Relaxed structures from a DFT study of Mg on Ga's site at the Ga core of the Lomer edge dislocation in GaAs (F-43m)

They can include metastable forms and reference structures, such as a clean host or a free molecule. Learned potentials proposed many of the starting structures, and made any amorphous part.

The defect in the dipole's cell (As280Ga279Mg, charge -1), relaxed in r2SCAN:
560
Lattice="19.9079 -20.1493 -2.0116 19.9108 20.1493 1.9971 0 0 16.0337" pbc="T T T"
Ga 19.961 -18.002 -0.007
As 22.054 -16.568 -0.009
As 18.078 -16.514 -0.008
Ga 24.428 -12.282 -0.011
Ga 20.438 -12.249 -0.008
Ga 16.544 -12.143 -0.006
Ga 12.631 -11.98 -0.005
As 26.494 -10.86 0.001
As 18.529 -10.755 -0.006
As 22.448 -10.81 -0.008
As 10.615 -10.676 -0.004
As 14.638 -10.68 -0.006
Ga 8.633 -6.675 -0.003
Ga 12.598 -6.674 -0.005
Ga 16.495 -6.562 -0.006
Ga 20.363 -6.473 -0.008
Ga 24.37 -6.464 -0.009
Ga 28.466 -6.38 -0.011
Ga 32.585 -6.381 -0.012
As 10.615 -5.364 -0.004
As 6.73 -5.222 -0.003
As 14.502 -5.223 -0.005
As 18.352 -5.035 -0.007
As 22.312 -5.022 -0.008
As 26.353 -4.973 -0.01
As 34.698 -4.974 -0.012
As 30.526 -4.855 -0.011
Ga 9.398 -1.236 -0.004
Ga 11.833 -1.236 -0.004
Ga 5.573 -0.812 -0.002
Ga 15.658 -0.811 -0.007
Ga 1.556 -0.736 0
Ga 19.676 -0.735 -0.008
Ga 23.719 -0.697 -0.009
Ga 37.333 -0.696 -0.014
Ga 27.814 -0.622 -0.01
Ga 33.238 -0.622 -0.012
As 19.56 -19.403 1.997
Ga 18.296 -15.097 1.996
Ga 22.265 -15.142 1.993
As 20.332 -13.674 1.996
As 24.353 -13.74 1.992
As 16.478 -13.522 1.998
Ga 18.529 -9.36 1.998
Ga 22.451 -9.365 1.996
Ga 26.489 -9.382 1.999
Ga 10.615 -9.332 2
Ga 14.627 -9.334 1.998
As 8.606 -8.019 2.001
As 12.624 -8.018 1.999
As 16.577 -7.933 1.998
As 20.467 -7.898 1.997
As 24.455 -7.919 1.999
As 28.511 -7.875 1.994
Ga 10.616 -4.032 2.001
Ga 6.848 -3.86 2.002
Ga 14.385 -3.861 2
Ga 18.153 -3.621 1.996
Ga 22.122 -3.591 1.996
Ga 26.216 -3.519 1.994
Ga 34.836 -3.52 1.992
Ga 30.526 -3.362 1.992
As 8.795 -2.514 2.001
As 12.437 -2.515 2.002
As 5.125 -2.211 2.001
As 16.107 -2.21 1.996
As 20.041 -2.143 1.996
As 24.053 -2.116 1.995
As 36.998 -2.116 1.991
As 28.22 -2.023 1.994
As 32.832 -2.024 1.992
Ga 8.232 1.89 2.028
Ga 13.001 1.889 2.025
Ga 4.081 2.107 2.002
Ga 17.152 2.107 1.995
Ga 21.18 2.147 1.996
Ga 25.124 2.205 1.996
Ga 35.929 2.206 1.99
Ga 28.791 2.679 1.993
Ga 32.26 2.678 1.992
As 6.27 3.462 1.993
As 14.962 3.462 1.989
As 19.086 3.581 1.996
As 23.063 3.635 1.996
As 26.768 3.93 1.994
As 34.283 3.929 1.992
As 30.526 4.275 1.993
Ga 8.566 7.733 1.985
Ga 12.667 7.732 1.984
Ga 16.714 7.867 1.997
Ga 20.704 7.9 1.996
Ga 24.597 8.006 1.995
Ga 28.511 8.169 1.994
As 10.616 9.237 1.998
As 14.647 9.289 2.01
As 18.693 9.339 1.999
As 22.612 9.395 1.996
As 26.504 9.468 1.995
Ga 24.648 13.587 1.995
Ga 16.773 13.685 2
Ga 20.779 13.676 1.997
As 18.831 15.127 1.998
As 22.79 15.114 1.996
As 10.616 3.006 2.063
Ga 19.957 -18.002 4.001
As 22.05 -16.565 3.999
As 18.078 -16.513 4.001
Ga 20.443 -12.25 4
Ga 24.437 -12.286 3.996
Ga 16.547 -12.144 4.002
Ga 12.632 -11.98 4.003
As 26.514 -10.884 3.996
As 18.533 -10.756 4.001
As 22.456 -10.813 3.998
As 10.615 -10.677 4.004
As 14.639 -10.681 4.002
Ga 8.632 -6.677 4.005
Ga 12.599 -6.677 4.003
Ga 16.497 -6.564 4.003
Ga 20.364 -6.474 4.001
Ga 24.371 -6.463 4.002
Ga 28.467 -6.38 3.997
Ga 32.584 -6.381 3.996
As 10.615 -5.367 4.004
As 6.729 -5.225 4.005
As 14.503 -5.226 4.003
As 18.353 -5.036 4
As 22.312 -5.022 4.001
As 26.354 -4.974 3.999
As 34.697 -4.974 3.997
As 30.526 -4.854 3.998
Ga 9.398 -1.239 4.008
Ga 11.834 -1.24 4.009
Ga 5.554 -0.827 4.013
Ga 15.678 -0.827 4.008
Ga 1.551 -0.737 4.007
Ga 19.681 -0.737 4
Ga 23.721 -0.697 3.999
Ga 37.331 -0.696 3.995
Ga 27.815 -0.622 3.998
Ga 33.237 -0.621 3.996
As 7.735 0.512 4.016
As 13.496 0.512 4.013
As 3.683 0.698 4.005
As 17.549 0.698 3.997
As 21.581 0.746 4
As 25.619 0.817 4
As 35.434 0.818 3.994
As 29.281 1.342 3.998
As 31.769 1.341 3.997
Ga 10.616 4.577 3.997
Ga 6.416 4.906 3.995
Ga 14.817 4.906 3.992
Ga 18.876 5.008 3.999
Ga 22.846 5.052 4
Ga 26.678 5.304 3.998
Ga 34.374 5.303 3.996
Ga 30.526 5.575 3.997
As 8.59 6.207 3.991
As 12.642 6.207 3.99
As 16.788 6.409 4
As 20.81 6.475 4
As 24.663 6.628 3.999
As 28.516 6.834 3.998
As 32.536 6.834 3.996
Ga 10.617 10.739 3.996
Ga 14.653 10.766 4.009
Ga 18.691 10.784 4.003
Ga 22.614 10.79 4
Ga 26.515 10.815 3.999
As 16.687 12.23 4.007
As 24.565 12.216 3.999
As 12.631 12.275 4.005
As 20.674 12.251 4.001
Ga 22.99 16.528 4
Ga 19.021 16.558 4.002
As 21.101 18.006 4
As 19.56 -19.403 6.005
Ga 18.296 -15.096 6.005
Ga 22.264 -15.142 6.004
As 20.333 -13.674 6.005
As 24.352 -13.738 6.003
As 16.478 -13.521 6.007
Ga 18.532 -9.362 6.006
Ga 22.456 -9.368 6.003
Ga 26.501 -9.399 6.002
Ga 10.616 -9.334 6.008
Ga 14.628 -9.336 6.006
As 8.605 -8.022 6.008
As 12.625 -8.021 6.007
As 16.579 -7.935 6.006
As 20.472 -7.9 6.004
As 24.464 -7.928 6.003
As 28.512 -7.877 6.002
Ga 10.616 -4.038 6.011
Ga 6.846 -3.865 6.01
Ga 14.387 -3.865 6.008
Ga 18.159 -3.626 6.006
Ga 22.122 -3.59 6.004
Ga 26.217 -3.518 6.002
Ga 34.835 -3.519 6
Ga 30.526 -3.361 6.001
As 8.794 -2.52 6.01
As 12.437 -2.522 6.011
As 5.119 -2.219 6.013
As 16.113 -2.219 6.008
As 20.043 -2.144 6.004
As 24.054 -2.116 6.004
As 36.997 -2.116 5.999
As 28.221 -2.023 6.002
As 32.831 -2.023 6
Ga 8.187 1.902 6.012
Ga 13.045 1.902 6.008
Ga 4.064 2.098 6.01
Ga 17.169 2.099 6.003
Ga 21.184 2.147 6.004
Ga 25.124 2.205 6.004
Ga 35.928 2.206 5.999
Ga 28.791 2.68 6.002
Ga 32.26 2.679 6.001
As 10.616 3.102 6.026
As 6.246 3.467 6.007
As 14.986 3.467 6.003
As 19.091 3.584 6.004
As 23.064 3.636 6.005
As 26.768 3.931 6.002
As 34.283 3.93 6
As 30.526 4.275 6.001
Ga 8.603 7.705 5.998
Ga 12.631 7.705 5.997
Ga 16.705 7.863 6.004
Ga 20.699 7.898 6.004
Ga 24.594 8.005 6.003
Ga 28.51 8.169 6.002
As 10.617 9.239 6.005
As 14.628 9.265 6.005
As 18.686 9.335 6.006
As 22.608 9.394 6.003
As 26.502 9.467 6.002
Ga 24.646 13.586 6.003
Ga 16.772 13.686 6.01
Ga 20.778 13.675 6.006
As 18.83 15.127 6.007
As 22.789 15.113 6.004
Ga 19.958 -18.002 8.01
As 22.05 -16.565 8.009
As 18.077 -16.513 8.009
Ga 20.444 -12.25 8.01
Ga 24.437 -12.286 8.01
Ga 16.547 -12.144 8.011
Ga 12.632 -11.98 8.012
As 26.514 -10.884 8.009
As 18.533 -10.756 8.01
As 22.456 -10.813 8.008
As 10.615 -10.677 8.013
As 14.639 -10.681 8.011
Ga 8.631 -6.681 8.013
Ga 12.6 -6.68 8.011
Ga 16.498 -6.566 8.01
Ga 20.367 -6.477 8.008
Ga 24.372 -6.464 8.004
Ga 28.468 -6.381 8.006
Ga 32.584 -6.381 8.005
As 10.615 -5.372 8.012
As 6.728 -5.228 8.013
As 14.503 -5.229 8.011
As 18.356 -5.041 8.009
As 22.313 -5.023 8.006
As 26.355 -4.974 8.005
As 34.696 -4.974 8.004
As 30.526 -4.854 8.005
Ga 9.398 -1.243 8.013
Ga 11.834 -1.243 8.013
Ga 5.556 -0.825 8.015
Ga 15.676 -0.825 8.01
Ga 1.549 -0.739 8.017
Ga 19.683 -0.739 8.009
Ga 23.721 -0.697 8.008
Ga 37.33 -0.697 8.003
Ga 27.815 -0.622 8.007
Ga 33.237 -0.621 8.005
As 7.749 0.523 8.015
As 13.483 0.523 8.011
As 3.682 0.696 8.016
As 17.549 0.696 8.009
As 21.58 0.746 8.008
As 25.619 0.817 8.008
As 35.434 0.818 8.003
As 29.281 1.342 8.006
As 31.769 1.341 8.005
Ga 10.616 4.624 8.013
Ga 6.41 4.906 8.015
Ga 14.823 4.905 8.011
Ga 18.877 5.007 8.009
Ga 22.846 5.052 8.009
Ga 26.678 5.304 8.007
Ga 34.374 5.304 8.004
Ga 30.526 5.576 8.006
As 8.584 6.213 8.014
As 12.649 6.212 8.012
As 16.789 6.411 8.011
As 20.809 6.475 8.009
As 24.662 6.628 8.007
As 28.516 6.834 8.006
As 32.537 6.834 8.005
Ga 10.617 10.738 8.013
Ga 14.641 10.75 8.012
Ga 18.686 10.78 8.01
Ga 22.611 10.788 8.008
Ga 26.513 10.813 8.007
As 16.678 12.221 8.011
As 20.67 12.249 8.008
As 24.563 12.214 8.007
As 12.63 12.272 8.012
Ga 22.984 16.523 8.01
Ga 19.021 16.559 8.01
As 21.1 18.005 8.009
As 19.559 -19.403 10.014
Ga 18.296 -15.096 10.014
Ga 22.265 -15.141 10.015
As 20.332 -13.674 10.014
As 24.353 -13.74 10.014
As 16.478 -13.522 10.015
Ga 18.53 -9.361 10.014
Ga 22.452 -9.365 10.011
Ga 26.49 -9.383 10.006
Ga 10.616 -9.334 10.017
Ga 14.627 -9.335 10.015
As 8.606 -8.021 10.018
As 12.625 -8.02 10.016
As 16.578 -7.934 10.015
As 20.468 -7.899 10.013
As 24.456 -7.919 10.007
As 28.511 -7.875 10.009
Ga 10.616 -4.038 10.015
Ga 6.846 -3.865 10.017
Ga 14.387 -3.866 10.015
Ga 18.159 -3.627 10.011
Ga 22.124 -3.592 10.012
Ga 26.217 -3.52 10.01
Ga 34.835 -3.52 10.008
Ga 30.526 -3.363 10.01
As 8.794 -2.52 10.015
As 12.437 -2.522 10.016
As 5.118 -2.22 10.017
As 16.113 -2.22 10.011
As 20.044 -2.145 10.014
As 24.054 -2.116 10.012
As 36.996 -2.116 10.007
As 28.221 -2.024 10.01
As 32.831 -2.024 10.009
Ga 8.188 1.903 10.019
Ga 13.044 1.903 10.015
Ga 4.064 2.098 10.023
Ga 17.169 2.098 10.015
Ga 21.184 2.147 10.013
Ga 25.124 2.205 10.012
Ga 35.928 2.206 10.007
Ga 28.791 2.68 10.01
Ga 32.26 2.679 10.009
As 10.616 3.103 10
As 6.246 3.467 10.022
As 14.986 3.466 10.018
As 19.091 3.584 10.015
As 23.064 3.636 10.013
As 26.768 3.931 10.011
As 34.283 3.93 10.009
As 30.526 4.275 10.01
Ga 8.603 7.705 10.029
Ga 12.631 7.705 10.027
Ga 16.705 7.863 10.017
Ga 20.699 7.898 10.014
Ga 24.594 8.006 10.012
Ga 28.51 8.169 10.011
As 10.617 9.239 10.02
As 14.628 9.265 10.018
As 18.686 9.335 10.015
As 22.608 9.394 10.012
As 26.502 9.467 10.011
Ga 24.645 13.584 10.011
Ga 16.771 13.685 10.012
Ga 20.775 13.673 10.013
As 18.829 15.127 10.012
As 22.786 15.109 10.012
Ga 19.961 -18.002 12.018
As 22.055 -16.568 12.018
As 18.078 -16.514 12.018
Ga 24.428 -12.282 12.017
Ga 20.438 -12.249 12.018
Ga 16.545 -12.144 12.019
Ga 12.631 -11.98 12.02
As 26.494 -10.86 12.004
As 18.53 -10.755 12.019
As 22.449 -10.81 12.015
As 10.615 -10.676 12.021
As 14.638 -10.681 12.02
Ga 8.632 -6.677 12.022
Ga 12.599 -6.676 12.02
Ga 16.496 -6.564 12.019
Ga 20.364 -6.474 12.017
Ga 24.371 -6.464 12.015
Ga 28.466 -6.381 12.015
Ga 32.585 -6.381 12.014
As 10.615 -5.367 12.021
As 6.729 -5.225 12.022
As 14.503 -5.225 12.021
As 18.352 -5.036 12.019
As 22.312 -5.022 12.016
As 26.353 -4.973 12.015
As 34.698 -4.974 12.013
As 30.526 -4.855 12.014
Ga 9.398 -1.238 12.017
Ga 11.834 -1.239 12.017
Ga 5.554 -0.827 12.017
Ga 15.678 -0.827 12.011
Ga 1.55 -0.737 12.025
Ga 19.682 -0.738 12.018
Ga 23.721 -0.697 12.016
Ga 37.33 -0.697 12.011
Ga 27.815 -0.622 12.015
Ga 33.237 -0.622 12.013
As 7.734 0.512 12.014
As 13.498 0.511 12.009
As 3.683 0.697 12.028
As 17.549 0.697 12.02
As 21.581 0.746 12.017
As 25.619 0.817 12.016
As 35.433 0.818 12.011
As 29.281 1.342 12.014
As 31.769 1.341 12.013
Ga 10.617 4.578 12.031
Ga 6.416 4.906 12.034
Ga 14.817 4.905 12.03
Ga 18.876 5.008 12.02
Ga 22.846 5.052 12.018
Ga 26.678 5.304 12.015
Ga 34.374 5.303 12.013
Ga 30.526 5.575 12.014
As 8.589 6.208 12.036
As 12.643 6.208 12.035
As 16.788 6.409 12.021
As 20.81 6.475 12.018
As 24.663 6.628 12.016
As 28.516 6.834 12.015
As 32.536 6.834 12.013
Ga 10.617 10.739 12.029
Ga 14.653 10.766 12.015
Ga 18.691 10.783 12.018
Ga 22.613 10.789 12.016
Ga 26.514 10.814 12.016
As 16.687 12.23 12.015
As 24.565 12.215 12.016
As 12.631 12.275 12.02
As 20.673 12.251 12.018
Ga 22.984 16.522 12.016
Ga 19.019 16.557 12.018
As 21.099 18.004 12.018
As 19.563 -19.403 14.022
Ga 18.288 -15.097 14.022
Ga 22.248 -15.139 14.021
As 20.319 -13.673 14.021
As 24.321 -13.737 14.02
As 16.473 -13.521 14.023
Ga 18.528 -9.36 14.023
Ga 22.451 -9.365 14.02
Ga 26.493 -9.388 14.019
Ga 10.616 -9.332 14.026
Ga 14.626 -9.334 14.024
As 8.606 -8.019 14.027
As 12.624 -8.018 14.025
As 16.577 -7.933 14.024
As 20.467 -7.898 14.022
As 24.457 -7.921 14.02
As 28.511 -7.874 14.019
Ga 10.616 -4.032 14.024
Ga 6.848 -3.86 14.025
Ga 14.385 -3.86 14.023
Ga 18.152 -3.621 14.022
Ga 22.121 -3.591 14.021
Ga 26.216 -3.519 14.019
Ga 34.836 -3.52 14.017
Ga 30.526 -3.363 14.018
As 8.795 -2.513 14.024
As 12.437 -2.515 14.024
As 5.125 -2.211 14.029
As 16.107 -2.21 14.024
As 20.041 -2.143 14.022
As 24.053 -2.116 14.021
As 36.998 -2.116 14.016
As 28.22 -2.024 14.019
As 32.832 -2.024 14.017
Ga 8.235 1.89 14
Ga 12.997 1.889 13.996
Ga 4.082 2.107 14.031
Ga 17.151 2.107 14.023
Ga 21.18 2.147 14.021
Ga 25.124 2.205 14.021
Ga 35.929 2.205 14.015
Ga 28.791 2.679 14.018
Ga 32.26 2.678 14.017
As 10.616 3.005 13.964
As 6.271 3.462 14.036
As 14.961 3.461 14.032
As 19.086 3.581 14.023
As 23.063 3.635 14.021
As 26.768 3.93 14.019
As 34.283 3.929 14.017
As 30.526 4.275 14.018
Ga 8.567 7.732 14.042
Ga 12.667 7.732 14.04
Ga 16.714 7.867 14.024
Ga 20.704 7.899 14.022
Ga 24.597 8.006 14.02
Ga 28.511 8.169 14.019
As 10.617 9.237 14.028
As 14.648 9.289 14.013
As 18.693 9.339 14.022
As 22.612 9.395 14.021
As 26.504 9.468 14.02
Ga 24.646 13.586 14.02
Ga 16.772 13.685 14.023
Ga 20.779 13.675 14.022
As 18.83 15.127 14.023
As 22.79 15.113 14.022
As 7.761 0.537 16.032
As 13.471 0.537 16.028
As 3.69 0.7 16.033
As 17.541 0.7 16.026
As 21.577 0.746 16.025
As 25.617 0.817 16.025
As 35.435 0.818 16.02
As 29.281 1.342 16.023
As 31.77 1.341 16.022
Mg 10.616 4.63 16.028
Ga 6.398 4.943 16.031
Ga 14.835 4.942 16.027
Ga 18.893 5.01 16.026
Ga 22.854 5.052 16.025
Ga 26.681 5.303 16.023
Ga 34.371 5.303 16.021
Ga 30.526 5.575 16.022
As 8.512 6.274 16.03
As 12.72 6.274 16.028
As 16.819 6.412 16.027
As 20.822 6.476 16.026
As 24.668 6.628 16.024
As 28.517 6.834 16.023
As 32.535 6.834 16.022
Ga 10.617 10.739 16.03
Ga 14.65 10.762 16.029
Ga 18.691 10.784 16.027
Ga 22.614 10.79 16.025
Ga 26.515 10.815 16.024
As 16.685 12.228 16.028
As 24.566 12.217 16.025
As 12.631 12.275 16.029
As 20.675 12.251 16.026
Ga 22.99 16.528 16.027
Ga 19.022 16.558 16.027
As 21.101 18.006 16.027
